Crystal record: Hf3Si5 (P-62m)

Hf3Si5 was modelled from Sc3Si5 (P-62m; itself a constructed crystal) by replacing Sc by Hf.

How was it computed?
Structure relaxed by r2SCAN in our DFT code. Relaxed separately: the hybrid HSE06 (our DFT code), PBEsol (our DFT code) and the machine-learned potential MACE-MPA-0.

Computing times, on virtual CPUs of a shared AMD EPYC server
Method | k-points | One run
r2SCAN (our DFT code) | 7×7×9 | 60 s on 1 CPU
PBEsol (our DFT code) | 7×7×9 | 28 s on 1 CPU
MS0 (VASP) | 7×7×9 | not given
LAK (VASP) | 7×7×9 | not given
HSE06 (our DFT code) | 6×6×7 | 61 s on 4 CPUs
MACE-MPA-0 | n/a | under 1 s on 1 CPU
One run is the wall time to compute the 8-atom cell from scratch, at fixed geometry with those k-points, plus any analysis of its bands, orbitals and charges, which differs between methods.

HSE06 tends to make a metal's bands too wide and its moments too large, so a GGA is often nearer to measurement. The density of states is a broadened average over interpolated bands, and can be 20% or more from the value at the Fermi level itself.

Where are the atoms?
data_Hf3Si5
_symmetry_space_group_name_H-M 'P-62m'
_symmetry_Int_Tables_number 189
_cell_length_a 6.331
_cell_length_b 6.331
_cell_length_c 3.731
_cell_angle_alpha 90
_cell_angle_beta 90
_cell_angle_gamma 120
loop_
_atom_site_label
_atom_site_fract_x
_atom_site_fract_y
_atom_site_fract_z
Si1 0.3333 0.6667 0.5
Si2 0 0.7481 0.5
Hf1 0 0.3555 0

What does the calculation predict?
Formation energy (eV/atom): r2SCAN gives −0.436, HSE06 gives −0.443, PBEsol gives −0.538, MACE-MPA-0 gives −0.480
Volume per atom (Å³): r2SCAN gives 16.19, HSE06 gives 16.27, PBEsol gives 15.98, MACE-MPA-0 gives 16.58
Bulk modulus (GPa): PBEsol gives 137, MACE-MPA-0 gives 132
Density of states at E_F (states/eV per atom): r2SCAN gives 0.47, HSE06 gives 0.43, PBEsol gives 0.49
Highest phonon at Γ (cm⁻¹): HSE06 gives 433, PBEsol gives 434, MACE-MPA-0 gives 373

It has no band gap in r2SCAN, and the states at the Fermi level are mainly Hf d and Si p. It has none in HSE06 either. MS0 in the program VASP disagrees on the formation energy, giving −0.249 eV/atom.

What is known of its stability?
At 0 K, PBEsol finds an imaginary vibration in a supercell of 128 atoms, which may only come from too few k-points.